Relaxed surfaces of Mg2WPt9 (P4/mmm)

Miller indices refer to the conventional cell with roughly a = 4.0 Å, c = 11.9 Å. A slab's termination, or an adsorbate's site, needn't be the most stable one. Unless it was free, the lattice is the bulk crystal's, which may come from another functional.

A (113) slab (8 Mg, 36 Pt and 4 W atoms), relaxed in r2SCAN:
48
Lattice="5.564 0 0 2.782 14.4364 0 0 0 21.6222" pbc="T T F"
Mg 2.782 8.007 7.245
Mg 5.564 3.197 7.257
Pt 1.437 0.745 7.436
Pt 4.127 0.746 7.436
Pt 1.384 5.596 7.446
Pt 4.179 5.597 7.446
Pt 4.174 10.536 7.402
Pt 6.953 10.535 7.401
Pt 2.781 12.833 7.407
Pt 2.782 3.141 7.455
Pt 5.564 7.982 7.472
W 5.564 12.9 7.605
W 2.781 11.207 9.511
Mg 5.564 6.348 9.628
Mg 2.782 1.613 9.704
Pt 5.564 1.591 9.668
Pt 1.381 3.984 9.678
Pt 4.183 3.984 9.678
Pt 2.782 6.443 9.664
Pt 4.163 8.896 9.671
Pt 6.965 8.896 9.671
Pt 5.564 11.22 9.72
Pt 4.153 13.567 9.711
Pt 6.975 13.567 9.711
Pt 1.381 2.41 11.944
Pt 4.183 2.411 11.944
Mg 2.782 4.781 11.919
Pt 4.193 7.264 11.911
Pt 6.935 7.264 11.911
Pt 2.782 9.611 11.902
Mg 5.564 0.046 11.994
Pt 5.564 4.803 11.954
Pt 4.183 11.935 11.951
Pt 6.945 11.935 11.951
Pt 5.564 14.388 11.959
W 5.565 9.624 12.111
W 2.782 7.931 14.017
Pt 2.782 12.849 14.15
Pt 1.385 0.798 14.176
Pt 4.18 0.799 14.176
Pt 2.782 3.253 14.167
Pt 1.438 5.649 14.186
Pt 4.128 5.649 14.186
Pt 5.565 7.998 14.215
Pt 4.172 10.295 14.221
Pt 6.957 10.296 14.221
Mg 5.564 3.198 14.365
Mg 5.564 12.824 14.377

A (113) slab with CO added as an adsorbate (1 C, 16 Mg, 1 O, 72 Pt and 8 W atoms), relaxed in r2SCAN with the first 48 atoms held:
98
Lattice="11.1281 0 0 2.782 14.4364 0 0 0 21.6222" pbc="T T F"
Mg 5.564 3.197 6.007
Mg 11.128 3.197 6.007
Mg 2.782 8.007 5.995
Mg 8.346 8.007 5.995
Pt 1.437 0.745 6.186
Pt 4.127 0.746 6.186
Pt 7.001 0.745 6.186
Pt 9.691 0.746 6.186
Pt 2.782 3.141 6.205
Pt 8.346 3.141 6.205
Pt 1.384 5.596 6.196
Pt 4.179 5.597 6.196
Pt 6.948 5.596 6.196
Pt 9.743 5.597 6.196
Pt 5.564 7.982 6.222
Pt 11.128 7.982 6.222
Pt 4.174 10.536 6.152
Pt 6.953 10.535 6.151
Pt 9.738 10.536 6.152
Pt 12.517 10.535 6.151
Pt 2.781 12.833 6.157
Pt 8.345 12.833 6.157
W 5.564 12.9 6.355
W 11.128 12.9 6.355
W 2.781 11.207 8.261
W 8.345 11.207 8.261
Pt 5.564 1.591 8.418
Pt 11.128 1.591 8.418
Pt 1.381 3.984 8.428
Pt 4.183 3.984 8.428
Pt 6.945 3.984 8.428
Pt 9.747 3.984 8.428
Mg 5.564 6.348 8.378
Mg 11.128 6.348 8.378
Pt 2.782 6.443 8.414
Pt 8.346 6.443 8.414
Pt 4.163 8.896 8.421
Pt 6.965 8.896 8.421
Pt 9.727 8.896 8.421
Pt 12.529 8.896 8.421
Mg 2.782 1.613 8.454
Mg 8.346 1.613 8.454
Pt 5.564 11.22 8.47
Pt 11.128 11.22 8.47
Pt 4.153 13.567 8.461
Pt 6.975 13.567 8.461
Pt 9.718 13.567 8.461
Pt 12.539 13.567 8.461
Mg 5.563 0.044 10.735
Pt 1.381 2.397 10.704
Pt 4.182 2.411 10.691
Pt 6.944 2.411 10.691
Pt 9.744 2.398 10.705
Mg 2.778 4.78 10.665
Pt 5.563 4.803 10.704
Mg 8.347 4.782 10.665
Pt 11.127 4.795 10.706
Pt 4.191 7.264 10.659
Pt 6.934 7.266 10.661
Pt 9.756 7.268 10.661
Pt 12.497 7.266 10.66
Pt 2.78 9.613 10.651
Pt 8.343 9.613 10.65
Pt 4.174 11.944 10.704
Pt 6.939 11.94 10.702
Pt 9.749 11.939 10.701
Pt 12.515 11.944 10.704
Pt 5.556 14.398 10.717
Pt 11.132 14.398 10.717
Mg 11.126 0.041 10.799
W 5.561 9.631 10.86
W 11.128 9.632 10.862
W 2.781 7.921 12.765
W 8.343 7.926 12.765
Pt 4.191 0.801 12.916
Pt 6.931 0.801 12.917
Pt 2.785 3.252 12.911
Pt 8.34 3.253 12.91
Pt 1.435 5.648 12.932
Pt 4.126 5.644 12.934
Pt 6.998 5.645 12.935
Pt 9.687 5.65 12.932
Pt 8.344 12.844 12.895
Pt 1.399 0.801 13.026
Pt 9.723 0.8 13.025
Pt 5.557 7.996 12.963
Pt 11.129 7.998 12.964
Pt 4.172 10.291 12.969
Pt 6.953 10.292 12.969
Pt 9.733 10.293 12.968
Pt 12.517 10.292 12.971
Pt 2.78 12.812 12.994
Mg 5.562 3.198 13.126
Mg 11.125 3.214 13.102
Mg 5.587 12.814 13.113
Mg 11.1 12.815 13.114
C 2.778 14.414 14.359
O 2.78 14.405 15.544

A (113) slab with CO added as an adsorbate (1 C, 16 Mg, 1 O, 72 Pt and 8 W atoms), relaxed in r2SCAN with the first 48 atoms held:
98
Lattice="11.1281 0 0 2.782 14.4364 0 0 0 21.6222" pbc="T T F"
Mg 5.564 3.197 6.007
Mg 11.128 3.197 6.007
Mg 2.782 8.007 5.995
Mg 8.346 8.007 5.995
Pt 1.437 0.745 6.186
Pt 4.127 0.746 6.186
Pt 7.001 0.745 6.186
Pt 9.691 0.746 6.186
Pt 2.782 3.141 6.205
Pt 8.346 3.141 6.205
Pt 1.384 5.596 6.196
Pt 4.179 5.597 6.196
Pt 6.948 5.596 6.196
Pt 9.743 5.597 6.196
Pt 5.564 7.982 6.222
Pt 11.128 7.982 6.222
Pt 4.174 10.536 6.152
Pt 6.953 10.535 6.151
Pt 9.738 10.536 6.152
Pt 12.517 10.535 6.151
Pt 2.781 12.833 6.157
Pt 8.345 12.833 6.157
W 5.564 12.9 6.355
W 11.128 12.9 6.355
W 2.781 11.207 8.261
W 8.345 11.207 8.261
Pt 5.564 1.591 8.418
Pt 11.128 1.591 8.418
Pt 1.381 3.984 8.428
Pt 4.183 3.984 8.428
Pt 6.945 3.984 8.428
Pt 9.747 3.984 8.428
Mg 5.564 6.348 8.378
Mg 11.128 6.348 8.378
Pt 2.782 6.443 8.414
Pt 8.346 6.443 8.414
Pt 4.163 8.896 8.421
Pt 6.965 8.896 8.421
Pt 9.727 8.896 8.421
Pt 12.529 8.896 8.421
Mg 2.782 1.613 8.454
Mg 8.346 1.613 8.454
Pt 5.564 11.22 8.47
Pt 11.128 11.22 8.47
Pt 4.153 13.567 8.461
Pt 6.975 13.567 8.461
Pt 9.718 13.567 8.461
Pt 12.539 13.567 8.461
Pt 2.78 9.626 10.643
Mg 5.561 0.043 10.74
Pt 1.381 2.419 10.685
Pt 4.182 2.413 10.691
Pt 6.942 2.411 10.69
Pt 9.743 2.419 10.686
Mg 2.78 4.785 10.666
Pt 5.563 4.804 10.702
Mg 8.344 4.785 10.663
Pt 11.127 4.808 10.702
Pt 4.188 7.269 10.659
Pt 6.931 7.267 10.656
Pt 9.758 7.269 10.655
Pt 12.5 7.271 10.66
Pt 8.343 9.612 10.651
Pt 6.934 11.934 10.703
Pt 9.753 11.933 10.701
Pt 4.161 11.972 10.738
Pt 12.526 11.974 10.74
Pt 5.565 14.401 10.708
Pt 11.122 14.401 10.708
Mg 11.126 0.037 10.77
W 5.561 9.627 10.854
W 11.126 9.628 10.855
W 2.781 7.918 12.764
W 8.342 7.926 12.765
Pt 4.185 0.798 12.921
Pt 6.933 0.798 12.921
Pt 1.373 0.856 12.916
Pt 9.746 0.851 12.915
Pt 2.789 3.254 12.915
Pt 8.334 3.251 12.913
Pt 1.434 5.646 12.934
Pt 4.124 5.639 12.932
Pt 7.001 5.635 12.929
Pt 9.685 5.64 12.929
Pt 8.342 12.84 12.895
Pt 5.573 7.978 12.961
Pt 11.108 7.982 12.961
Pt 4.177 10.254 12.963
Pt 6.954 10.285 12.969
Pt 9.731 10.289 12.968
Pt 12.511 10.253 12.965
Mg 5.561 3.197 13.123
Mg 11.125 3.22 13.125
Pt 2.778 12.73 13.093
Mg 5.582 12.832 13.081
Mg 11.102 12.832 13.082
C 2.783 13.139 14.896
O 2.785 13.365 16.02

A (113) slab (10 Mg, 45 Pt and 5 W atoms), relaxed in r2SCAN:
60
Lattice="5.564 0 0 2.782 14.4364 0 0 0 23.8922" pbc="T T F"
Mg 2.782 8.012 7.247
Mg 5.564 3.202 7.263
Pt 1.438 0.749 7.424
Pt 4.126 0.749 7.424
Pt 2.782 3.161 7.431
Pt 4.175 10.535 7.402
Pt 6.953 10.535 7.402
Pt 2.782 12.835 7.401
Pt 1.382 5.615 7.458
Pt 4.182 5.615 7.458
Pt 5.564 8 7.481
W 5.564 12.904 7.603
W 2.782 11.229 9.505
Mg 2.782 1.629 9.675
Pt 5.564 1.591 9.672
Pt 1.38 3.987 9.669
Pt 4.184 3.987 9.669
Mg 5.564 6.373 9.661
Pt 2.782 6.453 9.684
Pt 4.16 8.902 9.7
Pt 6.968 8.902 9.7
Pt 5.564 11.225 9.729
Pt 4.154 13.58 9.707
Pt 6.974 13.58 9.707
Pt 1.391 2.393 11.946
Pt 4.173 2.393 11.946
Mg 2.782 4.752 11.867
Pt 5.564 4.808 11.927
Pt 4.167 7.259 11.946
Pt 6.961 7.259 11.946
Pt 2.782 9.611 11.946
W 5.564 9.611 11.946
Pt 4.167 11.963 11.947
Pt 6.961 11.963 11.947
Mg 5.564 0.035 12.026
Pt 5.564 14.415 11.965
Pt 1.402 0.8 14.223
Pt 4.162 0.8 14.223
Pt 2.782 3.196 14.22
Mg 5.564 3.157 14.218
Pt 1.41 5.643 14.185
Pt 4.154 5.643 14.185
Pt 5.564 7.998 14.163
Pt 4.16 10.32 14.192
Pt 6.968 10.32 14.192
Pt 2.782 12.77 14.208
Mg 5.564 12.85 14.231
W 2.782 7.994 14.388
W 5.564 6.319 16.289
Pt 5.564 11.222 16.411
Pt 4.182 13.607 16.434
Pt 6.946 13.607 16.434
Pt 5.564 1.626 16.461
Pt 1.344 4.037 16.468
Pt 4.22 4.037 16.468
Pt 2.782 6.388 16.491
Pt 4.175 8.687 16.49
Pt 6.953 8.687 16.49
Mg 2.782 1.584 16.629
Mg 2.782 11.211 16.645

A (001) slab (2 Mg, 9 Pt and 1 W atoms), relaxed in r2SCAN with the first 4 atoms held:
12
Lattice="3.9344 0 0 0 3.9344 0 0 0 24.5107" pbc="T T F"
Pt 1.967 0 11.185
Pt 0 1.967 11.185
Pt 1.967 1.967 13.194
Mg 0 0 13.266
Pt 1.967 0 7.423
Pt 0 1.967 7.423
W 0 0 9.209
Pt 1.967 1.967 9.308
Pt 1.967 0 15.172
Pt 0 1.967 15.172
Pt 1.967 1.967 17.052
Mg 0 0 17.238

A (112) slab (10 Mg, 45 Pt and 5 W atoms), relaxed in r2SCAN with the first 24 atoms held:
60
Lattice="5.564 0 0 0 13.0273 0 0 0 26.9027" pbc="T T F"
Pt 0 9.463 11.143
W 2.782 9.463 11.143
Pt 1.391 7.144 11.586
Pt 4.173 7.144 11.586
Mg 0 4.668 11.955
Pt 2.782 4.734 11.986
Pt 1.391 2.355 12.401
Pt 4.173 2.355 12.401
Mg 2.782 0.042 12.847
Pt 0 13.004 12.816
Pt 1.391 10.593 13.216
Pt 4.173 10.593 13.216
W 0 8.274 13.659
Pt 2.782 8.274 13.659
Pt 1.391 5.956 14.102
Pt 4.173 5.956 14.102
Pt 0 3.545 14.502
Mg 2.782 3.479 14.471
Pt 1.391 1.167 14.917
Pt 4.173 1.167 14.917
Pt 2.782 11.815 15.331
Mg 0 11.881 15.362
Pt 1.391 9.405 15.731
Pt 4.173 9.405 15.731
Pt 1.401 4.531 7.513
Pt 4.163 4.531 7.513
Mg 2.782 2.217 7.671
Pt 0 2.213 7.839
Pt 1.338 12.933 8.233
Pt 4.226 12.933 8.233
Pt 2.782 10.638 8.65
W 0 10.719 8.8
Pt 1.4 8.411 9.061
Pt 4.164 8.411 9.061
Mg 2.782 5.946 9.354
Pt 0 5.984 9.438
Pt 1.402 3.527 9.94
Pt 4.162 3.527 9.94
Mg 0 1.196 10.315
Pt 2.782 1.15 10.308
Pt 1.41 11.786 10.748
Pt 4.154 11.786 10.748
Pt 0 7.107 16.134
W 2.782 7.138 16.344
Pt 1.411 4.79 16.582
Pt 4.153 4.79 16.582
Mg 0 2.324 16.953
Pt 2.782 2.341 17.022
Pt 1.407 12.931 17.526
Pt 4.157 12.931 17.526
Pt 0 10.632 17.787
Mg 2.782 10.67 18.067
Pt 1.391 8.203 18.287
Pt 4.173 8.203 18.287
W 0 5.844 18.52
Pt 2.782 5.953 18.722
Pt 1.361 3.655 19.09
Pt 4.203 3.655 19.09
Pt 0 1.349 19.316
Mg 2.782 1.213 19.514

A (111) slab (8 Mg, 36 Pt and 4 W atoms), relaxed in r2SCAN:
48
Lattice="5.564 0 0 2.782 12.1034 0 0 0 26.4774" pbc="T T F"
Mg 2.782 3.07 7.414
Pt 5.564 3.048 7.621
Pt 1.356 0.842 8.316
Pt 4.208 0.842 8.316
Pt 5.564 10.829 9.146
Pt 1.407 4.679 9.211
Pt 4.157 4.679 9.211
W 2.782 10.958 9.372
Pt 4.157 8.732 9.991
Pt 6.971 8.732 9.991
Pt 2.782 2.467 10.161
Mg 5.564 2.507 10.176
Pt 2.782 6.425 10.798
Mg 5.564 6.384 10.8
Pt 1.416 0.247 11.073
Pt 4.148 0.247 11.073
W 5.564 10.086 11.725
Pt 1.392 4.137 11.901
Pt 4.172 4.137 11.901
Pt 2.782 10.199 11.979
Pt 4.172 7.993 12.708
Pt 6.956 7.993 12.708
Mg 2.782 1.947 12.892
Pt 5.564 1.868 12.888
Mg 2.782 5.68 13.585
Pt 5.564 5.759 13.59
Pt 4.174 11.737 13.77
Pt 6.954 11.737 13.77
Pt 5.564 9.532 14.499
Pt 1.392 3.49 14.576
Pt 4.172 3.49 14.576
W 2.782 9.644 14.753
Pt 4.148 7.38 15.404
Pt 6.98 7.38 15.404
Pt 2.782 1.203 15.68
Mg 5.564 1.243 15.678
Mg 5.564 5.121 16.301
Pt 2.782 5.16 16.317
Pt 4.189 10.999 16.486
Pt 6.939 10.999 16.486
W 5.564 8.773 17.105
Pt 1.407 2.948 17.267
Pt 4.157 2.948 17.267
Pt 2.782 8.902 17.331
Pt 4.208 6.785 18.161
Pt 6.92 6.785 18.161
Pt 5.564 4.579 18.857
Mg 2.782 4.557 19.064

A (112) slab (20 Mg, 90 Pt and 10 W atoms), relaxed in r2SCAN:
120
Lattice="5.564 0 0 0 26.0547 0 0 0 27.3175" pbc="T T F"
Pt 1.403 4.517 7.507
Pt 4.161 4.517 7.507
Mg 2.782 2.2 7.679
Mg 2.782 15.347 7.779
Pt 0 2.199 7.851
Pt 0 15.225 7.968
Pt 1.36 12.929 8.241
Pt 4.204 12.929 8.241
Pt 1.338 25.944 8.246
Pt 4.226 25.944 8.246
Pt 2.782 10.652 8.615
Pt 2.782 23.653 8.624
W 0 10.751 8.82
W 0 23.739 8.826
Pt 1.382 8.42 9.015
Pt 4.182 8.42 9.015
Pt 1.39 21.399 9.04
Pt 4.174 21.399 9.04
Mg 2.782 18.924 9.217
Mg 2.782 5.948 9.34
Pt 0 6 9.402
Pt 0 18.964 9.52
Pt 1.405 16.658 9.758
Pt 4.159 16.658 9.758
Pt 1.4 3.528 9.938
Pt 4.164 3.528 9.938
Pt 2.782 1.134 10.32
Mg 0 1.179 10.326
Pt 2.782 14.226 10.294
Mg 0 14.244 10.36
Pt 1.411 11.784 10.769
Pt 4.153 11.784 10.769
Pt 1.413 24.792 10.775
Pt 4.151 24.792 10.775
W 2.782 9.437 10.985
W 2.782 22.453 10.996
Pt 0 9.462 11.204
Pt 0 22.491 11.204
Pt 1.393 7.165 11.569
Pt 4.171 7.165 11.569
Pt 1.402 20.192 11.574
Pt 4.162 20.192 11.574
Mg 0 4.714 11.929
Mg 0 17.696 11.924
Pt 2.782 17.786 11.907
Pt 2.782 4.763 11.965
Pt 1.388 2.356 12.387
Pt 4.176 2.356 12.387
Pt 1.399 15.397 12.385
Pt 4.165 15.397 12.385
Mg 2.782 0.036 12.897
Pt 0 13.008 12.857
Mg 2.782 13.087 12.873
Pt 0 26.024 12.86
Pt 1.398 10.596 13.251
Pt 4.166 10.596 13.251
Pt 1.395 23.623 13.268
Pt 4.169 23.623 13.268
W 0 8.274 13.659
Pt 2.782 8.274 13.659
W 0 21.302 13.659
Pt 2.782 21.302 13.659
Pt 1.395 18.981 14.05
Pt 4.169 18.981 14.05
Pt 1.398 5.953 14.067
Pt 4.166 5.953 14.067
Mg 2.782 3.462 14.445
Mg 2.782 16.513 14.42
Pt 0 3.541 14.461
Pt 0 16.58 14.457
Pt 1.399 1.152 14.933
Pt 4.165 1.152 14.933
Pt 1.388 14.193 14.931
Pt 4.176 14.193 14.931
Mg 0 11.835 15.388
Pt 2.782 11.786 15.352
Pt 2.782 24.818 15.411
Mg 0 24.907 15.394
Pt 1.393 9.384 15.748
Pt 4.171 9.384 15.748
Pt 1.402 22.412 15.743
Pt 4.162 22.412 15.743
Pt 0 7.087 16.113
Pt 0 20.113 16.113
W 2.782 7.112 16.333
W 2.782 20.15 16.322
Pt 1.411 4.765 16.548
Pt 4.153 4.765 16.548
Pt 1.413 17.811 16.543
Pt 4.151 17.811 16.543
Mg 0 2.305 16.958
Pt 2.782 2.323 17.024
Mg 0 15.37 16.992
Pt 2.782 15.415 16.997
Pt 1.4 13.021 17.38
Pt 4.164 13.021 17.38
Pt 1.405 25.946 17.559
Pt 4.159 25.946 17.559
Pt 0 23.639 17.797
Pt 0 10.549 17.916
Mg 2.782 10.601 17.977
Mg 2.782 23.68 18.1
Pt 1.382 8.129 18.302
Pt 4.182 8.129 18.302
Pt 1.39 21.205 18.278
Pt 4.174 21.205 18.278
W 0 5.798 18.498
W 0 18.865 18.492
Pt 2.782 5.897 18.702
Pt 2.782 18.95 18.694
Pt 1.36 3.62 19.077
Pt 4.204 3.62 19.077
Pt 1.338 16.659 19.072
Pt 4.226 16.659 19.072
Pt 0 1.324 19.349
Mg 2.782 1.202 19.538
Pt 0 14.35 19.466
Mg 2.782 14.349 19.638
Pt 1.403 12.032 19.811
Pt 4.161 12.032 19.811
